Relaxed structures from a DFT study of P on Ga's site at the As core of the 90° Shockley partial in GaAs (F-43m)

They can include metastable forms and reference structures, such as a clean host or a free molecule. Learned potentials proposed many of the starting structures, and made any amorphous part.

The defect in the dipole's cell (As288Ga287P, charge -2), relaxed in r2SCAN:
576
Lattice="19.6274 -19.6999 0.0151 21.968 19.6999 -0.0305 0 0 16.0337" pbc="T T T"
As 22.621 -13.533 0.007
Ga 17.981 -12.719 0.007
As 10.972 -10.26 0.017
As 17.959 -10.257 0.007
As 24.881 -10.224 0.005
Ga 20.28 -9.438 0.008
As 20.317 -6.981 0.013
As 27.215 -6.967 0.01
Ga 22.634 -6.152 0.011
Ga 29.519 -6.151 0.029
Ga 8.594 -6.114 0.014
Ga 15.697 -6.143 0.003
As 36.234 -3.811 -0.01
As 8.501 -3.657 0.014
As 15.825 -3.687 0
As 22.75 -3.7 0.017
As 29.591 -3.703 0.027
Ga 3.811 -2.862 0.009
Ga 18.186 -2.873 0.008
Ga 25.066 -2.861 0.008
As 18.521 -0.43 0.009
As 25.371 -0.421 0.013
Ga 1.111 0.418 0.014
Ga 20.844 0.414 -0.001
As 28.126 2.825 0.006
As 21.136 2.864 0.008
As 14.354 3 -0.005
Ga 30.543 3.562 0.039
Ga 16.638 3.745 0.006
Ga 23.472 3.697 0.008
As 30.587 6.082 0.026
As 16.709 6.18 0.009
As 23.583 6.156 0.005
Ga 32.915 6.943 -0.008
Ga 19.005 6.983 0.003
Ga 25.915 6.974 0.008
As 12.129 9.418 -0.011
As 19.026 9.429 0.002
As 25.946 9.438 -0.001
Ga 14.429 10.206 0.026
Ga 21.322 10.259 -0.005
Ga 28.273 10.262 0.007
As 21.284 12.714 -0.013
As 28.245 12.728 -0.01
Ga 16.69 13.453 -0.01
Ga 23.584 13.543 -0.017
As 3.451 -0.411 0.074
Ga 7.906 0.402 0.055
As 14.405 12.639 0.063
Ga 31.875 -2.848 0.241
Ga 13.88 0.618 0.275
As 32.512 -0.475 0.618
Ga 11.637 0.612 1.306
As 34.703 -0.645 1.789
Ga 12.175 -6.051 1.942
As 12.237 -3.568 1.853
Ga 39.256 0.422 1.937
As 10.963 2.934 1.898
Ga 8.7 7.021 1.948
As 16.962 -16.823 1.989
Ga 19.267 -15.989 2.003
As 19.16 -13.536 2.007
As 26.042 -13.499 1.99
Ga 14.449 -12.757 2.009
Ga 21.466 -12.714 2.008
As 14.457 -10.27 2.006
As 21.435 -10.259 2.009
As 28.305 -10.249 1.993
Ga 30.614 -9.494 2.005
Ga 9.812 -9.391 2.025
Ga 16.79 -9.439 2.014
Ga 23.738 -9.426 2.012
As 30.608 -7.071 2.012
As 16.833 -6.97 2.022
As 23.769 -6.977 2.013
As 9.826 -6.896 2.014
Ga 19.17 -6.157 2.019
Ga 26.076 -6.159 2.009
As 5.026 -3.666 2.02
As 19.294 -3.698 2.029
As 26.165 -3.71 2.011
Ga 35.105 -3.05 2.013
Ga 21.631 -2.864 2.019
Ga 28.471 -2.901 2.016
Ga 14.68 -2.811 1.984
As 28.745 -0.452 1.965
As 21.909 -0.414 2.029
Ga 17.491 0.404 2.041
Ga 24.246 0.426 1.996
As 4.235 2.876 1.995
As 17.711 2.861 2.011
As 24.613 2.871 2.016
Ga 34.091 3.545 1.996
Ga 20.016 3.689 2.015
Ga 26.992 3.675 2.009
Ga 6.488 3.76 1.96
Ga 13.207 3.821 1.973
As 20.128 6.146 2.008
As 27.079 6.147 2.015
As 34.084 6.06 1.988
As 13.266 6.24 2.005
Ga 29.433 6.941 2.03
Ga 15.573 6.979 2.013
Ga 22.437 6.981 2.008
As 15.582 9.412 2.023
As 22.474 9.44 2.002
As 29.458 9.435 2.012
Ga 17.874 10.23 2.008
Ga 24.788 10.271 2.001
As 17.838 12.674 2.003
As 24.762 12.733 1.991
Ga 20.117 13.522 1.989
Ga 27.079 13.573 1.996
As 20.007 15.976 1.969
Ga 22.283 16.818 1.969
As 21.951 19.273 1.966
Ga 32.892 -6.284 2.105
Ga 7.346 -2.788 2.061
As 15.201 -0.401 2.065
Ga 4.65 0.428 2.061
As 31.663 2.739 2.114
As 32.849 -3.863 2.21
As 7.032 -0.333 2.201
Ga 31.058 0.3 2.383
As 11.749 -0.36 3.635
Ga 35.716 0.399 3.846
Ga 11.189 -2.749 3.914
As 38.098 -0.432 3.901
Ga 27.648 0.395 3.936
Ga 9.853 3.808 3.926
As 9.842 6.239 3.945
As 20.43 -16.823 4.005
Ga 22.722 -15.993 4.015
As 15.667 -13.548 4.006
As 22.613 -13.542 4.013
Ga 17.988 -12.722 4.01
Ga 24.904 -12.716 4.009
As 10.975 -10.265 4.023
As 17.966 -10.262 4.013
As 24.863 -10.271 4.013
Ga 27.159 -9.468 4.004
Ga 13.297 -9.393 4.002
Ga 20.285 -9.441 4.014
As 20.325 -6.984 4.017
As 27.158 -7.038 4.014
As 13.318 -6.902 3.983
Ga 29.468 -6.319 4.015
Ga 22.641 -6.151 4.016
Ga 15.674 -6.113 4.024
Ga 8.672 -6 4.025
As 29.453 -3.909 4.006
As 36.252 -3.788 4.022
As 22.758 -3.698 4.018
As 15.769 -3.646 4.037
As 8.699 -3.491 4.029
Ga 3.785 -2.872 4.01
Ga 18.152 -2.855 4.031
Ga 25.076 -2.87 4.012
As 3.44 -0.418 4.008
As 25.333 -0.418 4.006
Ga 1.119 0.421 3.979
As 28.133 2.829 4.038
As 35.402 2.845 3.97
As 14.278 2.869 3.963
As 21.141 2.867 4.021
As 7.569 3.004 3.989
Ga 16.577 3.674 4.009
Ga 23.475 3.704 4.015
Ga 37.733 3.69 3.96
As 16.681 6.127 4.013
As 23.591 6.166 4.013
Ga 32.929 6.936 3.999
Ga 12.134 7.022 4.007
Ga 18.982 6.951 4.011
Ga 25.923 6.993 4.01
As 12.127 9.447 4.013
As 19.015 9.402 4.006
As 25.967 9.464 4.004
Ga 14.44 10.191 4.034
Ga 21.31 10.246 4.004
Ga 28.299 10.306 4.006
As 21.275 12.702 3.992
As 28.305 12.792 3.996
Ga 16.694 13.468 4.015
Ga 23.574 13.533 3.991
As 23.459 15.988 3.975
Ga 18.857 16.816 3.968
As 18.49 -0.411 4.098
Ga 14.047 0.395 4.053
Ga 20.829 0.417 4.057
Ga 30.561 3.596 4.106
As 30.587 6.092 4.064
As 14.426 12.616 4.063
Ga 31.672 -3.042 4.219
Ga 8.07 0.615 4.287
As 31.137 -0.646 4.741
Ga 10.306 0.605 5.329
As 28.854 -0.613 5.806
As 34.808 -0.485 5.885
Ga 39.261 0.417 5.909
As 10.934 2.928 5.909
As 16.953 -16.828 5.999
Ga 19.262 -15.998 6.01
As 19.155 -13.541 6.018
As 26.04 -13.498 6.027
Ga 14.499 -12.71 6.013
Ga 21.463 -12.721 6.02
As 21.429 -10.265 6.021
As 28.307 -10.253 6.008
As 14.479 -10.238 6.003
Ga 30.61 -9.476 6.035
Ga 9.814 -9.396 6.027
Ga 16.81 -9.426 6.016
Ga 23.731 -9.437 6.016
As 16.851 -6.966 6.013
As 23.757 -6.989 6.023
As 30.604 -7.049 6.043
As 9.825 -6.902 6.027
Ga 19.186 -6.153 6.021
Ga 26.064 -6.192 6.022
Ga 12.171 -6.054 6.008
As 4.999 -3.693 6.008
As 19.315 -3.699 6.021
As 26.13 -3.749 6.028
As 12.223 -3.566 6.007
Ga 28.433 -3.017 5.999
Ga 21.654 -2.865 6.027
Ga 35.084 -2.949 5.995
Ga 7.305 -2.807 6.01
As 21.972 -0.418 6.037
Ga 4.47 0.418 6.045
Ga 24.293 0.435 6.024
As 4.228 2.881 6.007
As 17.686 2.859 6.024
As 24.612 2.882 6.025
Ga 13.225 3.716 5.976
Ga 20.006 3.681 6.02
Ga 26.975 3.695 6.015
Ga 34.228 3.674 6.019
Ga 6.492 3.762 6.018
As 20.12 6.14 6.018
As 34.148 6.144 6.002
As 13.252 6.166 5.997
As 27.072 6.161 6.02
Ga 15.555 6.947 6.017
Ga 8.705 7.01 5.967
Ga 22.432 6.973 6.014
Ga 29.418 6.973 6.038
As 15.58 9.384 6.029
As 22.469 9.432 6.008
As 29.452 9.453 6.017
Ga 17.873 10.208 6.011
Ga 24.783 10.259 6.007
As 17.849 12.652 6.003
As 24.752 12.719 5.995
Ga 20.122 13.524 5.994
Ga 27.065 13.553 5.992
As 20.02 15.981 5.973
Ga 22.296 16.826 5.98
As 21.987 19.286 5.957
Ga 32.905 -6.3 6.076
As 32.876 -3.872 6.139
Ga 14.634 -2.783 6.064
As 6.749 -0.397 6.089
Ga 17.307 0.415 6.093
As 31.903 2.813 6.126
As 14.915 -0.332 6.209
Ga 32.571 0.424 6.382
As 10.194 -0.384 7.637
Ga 10.81 -2.772 7.913
As 38.238 -0.441 7.945
Ga 27.876 0.416 7.949
Ga 35.934 0.377 7.856
Ga 9.866 3.777 7.929
As 20.429 -16.823 8.017
Ga 22.718 -15.991 8.022
As 15.674 -13.536 8.022
As 22.621 -13.534 8.024
Ga 17.993 -12.712 8.025
Ga 24.902 -12.671 8.019
As 10.978 -10.257 8.035
As 17.967 -10.25 8.025
As 24.878 -10.228 8.022
Ga 13.309 -9.418 8.013
Ga 20.287 -9.432 8.027
Ga 27.183 -9.423 8.012
As 20.326 -6.974 8.03
As 27.206 -6.978 8.028
As 13.352 -6.943 7.991
Ga 29.514 -6.189 8.045
Ga 8.593 -6.113 8.031
Ga 15.701 -6.14 8.021
Ga 22.645 -6.147 8.031
As 36.25 -3.806 7.974
As 8.5 -3.656 8.031
As 15.829 -3.684 8.019
As 22.77 -3.689 8.036
As 29.566 -3.736 8.043
Ga 3.813 -2.862 8.025
Ga 18.192 -2.87 8.03
Ga 25.096 -2.859 8.037
As 18.531 -0.426 8.033
As 25.487 -0.416 7.967
Ga 1.121 0.42 8.024
Ga 20.858 0.415 8.03
As 35.442 2.815 8.005
As 7.622 2.884 7.999
As 21.138 2.866 8.027
As 28.179 2.859 7.997
As 14.351 3.001 8.014
Ga 16.635 3.748 8.027
Ga 23.473 3.7 8.03
Ga 37.748 3.702 7.992
As 30.595 6.108 8.033
As 9.835 6.211 7.967
As 16.707 6.182 8.029
As 23.581 6.159 8.023
Ga 32.937 6.947 8.014
Ga 12.133 6.988 8
Ga 19.003 6.982 8.022
Ga 25.913 6.973 8.027
As 12.128 9.419 8.014
As 19.026 9.427 8.02
As 25.945 9.438 8.016
Ga 14.437 10.182 8.032
Ga 21.322 10.259 8.012
Ga 28.269 10.267 8.021
As 21.286 12.714 8.001
As 28.243 12.732 8.005
Ga 16.696 13.454 7.995
Ga 23.586 13.544 8
As 23.48 15.999 7.986
Ga 18.864 16.795 7.977
As 3.458 -0.41 8.088
Ga 7.903 0.402 8.072
Ga 30.592 3.618 8.085
As 14.421 12.61 8.055
Ga 31.885 -3.027 8.191
Ga 13.876 0.619 8.295
As 32.467 -0.638 8.627
Ga 11.634 0.613 9.325
As 34.742 -0.624 9.732
As 12.237 -3.566 9.87
As 10.961 2.935 9.916
As 16.982 -16.817 10.016
Ga 19.282 -15.984 10.023
As 19.167 -13.53 10.027
As 26.042 -13.498 10.009
Ga 14.461 -12.75 10.029
Ga 21.472 -12.709 10.027
As 14.463 -10.264 10.024
As 21.441 -10.254 10.028
As 28.303 -10.247 10.014
Ga 30.609 -9.486 10.031
Ga 9.814 -9.39 10.042
Ga 16.797 -9.433 10.032
Ga 23.744 -9.42 10.03
As 30.601 -7.059 10.047
As 16.84 -6.964 10.04
As 23.778 -6.97 10.033
As 9.826 -6.895 10.03
Ga 19.179 -6.151 10.037
Ga 26.085 -6.149 10.033
Ga 12.175 -6.049 9.96
As 5.025 -3.666 10.039
As 19.311 -3.691 10.046
As 26.192 -3.698 10.042
Ga 35.135 -3.04 9.988
Ga 21.654 -2.856 10.041
Ga 14.68 -2.81 10.001
As 21.984 -0.41 10.03
As 28.769 -0.444 10.017
Ga 24.356 0.42 10.008
Ga 39.301 0.433 9.955
As 4.233 2.877 10.013
As 17.711 2.864 10.029
As 24.638 2.871 10.022
Ga 34.144 3.543 10.02
Ga 20.017 3.692 10.033
Ga 27.017 3.659 10.044
Ga 6.486 3.761 9.978
Ga 13.204 3.822 9.992
As 20.127 6.148 10.027
As 27.087 6.136 10.022
As 34.1 6.059 10.01
As 13.265 6.241 10.024
Ga 8.7 7.023 9.968
Ga 15.572 6.982 10.034
Ga 22.438 6.981 10.028
Ga 29.432 6.952 10.047
As 15.58 9.415 10.045
As 22.473 9.441 10.02
As 29.457 9.441 10.021
Ga 17.872 10.229 10.022
Ga 24.788 10.27 10.019
As 17.84 12.673 10.011
As 24.761 12.733 10.009
Ga 20.122 13.516 10.004
Ga 27.079 13.573 10.015
As 20.015 15.967 9.984
Ga 22.29 16.815 9.987
As 21.98 19.273 9.984
Ga 32.911 -6.35 10.095
Ga 28.507 -2.899 10.059
Ga 7.344 -2.787 10.079
As 15.201 -0.4 10.082
Ga 4.649 0.429 10.079
Ga 17.492 0.407 10.059
As 31.693 2.789 10.133
As 32.913 -3.941 10.165
As 7.032 -0.333 10.219
Ga 31.058 0.394 10.294
As 11.747 -0.36 11.653
Ga 11.187 -2.749 11.931
As 38.151 -0.448 11.905
Ga 35.788 0.398 11.866
Ga 9.852 3.81 11.945
As 20.435 -16.82 12.029
Ga 22.726 -15.988 12.036
As 15.673 -13.54 12.027
As 22.618 -13.536 12.032
Ga 17.992 -12.715 12.029
Ga 24.909 -12.705 12.028
As 10.977 -10.263 12.038
As 17.971 -10.256 12.031
As 24.872 -10.257 12.032
Ga 13.297 -9.39 12.02
Ga 20.29 -9.435 12.032
Ga 27.168 -9.444 12.024
As 20.334 -6.979 12.035
As 27.175 -7.008 12.038
As 13.32 -6.899 11.999
Ga 29.475 -6.237 12.048
Ga 15.676 -6.111 12.04
Ga 22.65 -6.142 12.038
Ga 8.671 -6.001 12.042
As 36.257 -3.79 12.016
As 22.78 -3.691 12.039
As 8.697 -3.491 12.046
Ga 3.784 -2.873 12.031
Ga 18.157 -2.852 12.043
As 3.443 -0.418 12.03
As 25.411 -0.413 12.038
Ga 1.125 0.424 12.006
As 35.425 2.842 12.013
As 14.278 2.869 11.979
As 21.151 2.866 12.031
As 7.568 3.004 12.007
Ga 16.576 3.678 12.026
Ga 23.489 3.694 12.031
Ga 37.741 3.701 11.981
As 16.679 6.133 12.034
As 9.842 6.241 11.964
As 23.597 6.159 12.025
Ga 32.929 6.939 12.02
Ga 12.133 7.026 12.025
Ga 18.981 6.954 12.029
Ga 25.931 6.983 12.026
As 19.012 9.406 12.024
As 12.126 9.452 12.033
As 25.969 9.456 12.018
Ga 21.31 10.245 12.023
Ga 28.3 10.301 12.024
As 21.274 12.702 12.013
As 28.305 12.788 12.012
Ga 16.695 13.465 12.019
Ga 23.573 13.532 12.01
As 23.457 15.987 11.997
Ga 18.871 16.801 11.986
As 29.508 -3.815 12.074
As 15.773 -3.644 12.052
Ga 25.103 -2.855 12.054
As 18.511 -0.41 12.102
Ga 14.046 0.395 12.068
Ga 20.861 0.414 12.054
Ga 27.765 0.371 12.125
As 28.155 2.832 12.062
As 30.586 6.114 12.067
Ga 14.439 10.2 12.059
As 14.422 12.625 12.094
Ga 31.814 -3.109 12.168
Ga 30.569 3.626 12.167
Ga 8.069 0.616 12.306
As 31.449 -0.712 12.422
P 33.091 0.622 12.971
Ga 10.305 0.605 13.346
As 34.845 -0.564 13.916
Ga 39.255 0.42 13.943
As 10.935 2.928 13.925
As 16.95 -16.825 14.022
Ga 19.26 -15.996 14.033
As 19.156 -13.539 14.036
As 26.041 -13.495 14.045
Ga 14.476 -12.725 14.03
Ga 21.464 -12.716 14.038
As 21.435 -10.259 14.039
As 14.471 -10.249 14.02
As 28.307 -10.247 14.026
Ga 9.812 -9.397 14.043
Ga 16.803 -9.432 14.032
Ga 23.738 -9.423 14.034
As 16.848 -6.97 14.029
As 23.773 -6.974 14.043
As 9.825 -6.902 14.043
Ga 19.183 -6.156 14.036
Ga 12.171 -6.054 14.024
Ga 26.08 -6.15 14.045
As 4.999 -3.696 14.026
As 19.312 -3.701 14.034
As 12.224 -3.566 14.023
Ga 35.077 -3.036 14.011
Ga 21.651 -2.867 14.038
Ga 7.305 -2.808 14.028
As 28.999 -0.452 14.048
As 21.971 -0.421 14.045
Ga 24.296 0.423 14.037
As 4.23 2.882 14.028
As 17.69 2.859 14.036
As 24.617 2.874 14.041
Ga 34.1 3.633 14.027
Ga 13.227 3.716 13.992
Ga 20.011 3.679 14.031
Ga 26.984 3.689 14.043
Ga 6.493 3.764 14.036
As 20.123 6.139 14.032
As 34.124 6.119 14.021
As 13.253 6.166 14.012
As 27.076 6.158 14.038
Ga 8.705 7.016 13.984
Ga 15.553 6.956 14.038
Ga 22.437 6.969 14.029
As 22.47 9.429 14.024
As 29.452 9.449 14.035
Ga 17.87 10.215 14.029
Ga 24.785 10.255 14.022
As 17.841 12.659 14.021
As 24.752 12.716 14.012
Ga 20.117 13.522 14.016
Ga 27.066 13.549 14.01
As 20.012 15.979 14.003
Ga 22.289 16.826 14.001
As 21.981 19.286 13.98
Ga 30.606 -9.46 14.05
As 30.599 -7.033 14.061
Ga 32.895 -6.271 14.113
As 26.188 -3.708 14.058
Ga 14.635 -2.783 14.078
Ga 28.473 -2.818 14.062
As 6.749 -0.398 14.109
Ga 4.47 0.419 14.067
Ga 17.314 0.414 14.097
As 31.8 2.675 14.109
Ga 29.425 6.965 14.064
As 15.575 9.396 14.057
As 32.845 -3.848 14.218
As 14.92 -0.332 14.22
As 10.196 -0.385 15.654
Ga 10.812 -2.773 15.929
Ga 27.732 0.373 15.937
Ga 9.868 3.778 15.945
As 20.428 -16.823 16.037
Ga 22.717 -15.99 16.041
As 15.66 -13.545 16.036
Ga 24.903 -12.667 16.036
Ga 13.303 -9.423 16.028
Ga 27.185 -9.412 16.029
As 13.349 -6.947 16.007
As 38.178 -0.436 15.95
Ga 35.851 0.399 15.951
As 35.385 2.827 16.011
As 7.625 2.884 16.015
Ga 37.708 3.691 16.003
As 9.837 6.211 15.982
Ga 12.135 6.988 16.013
As 23.477 15.998 16.004
Ga 18.842 16.803 16.001
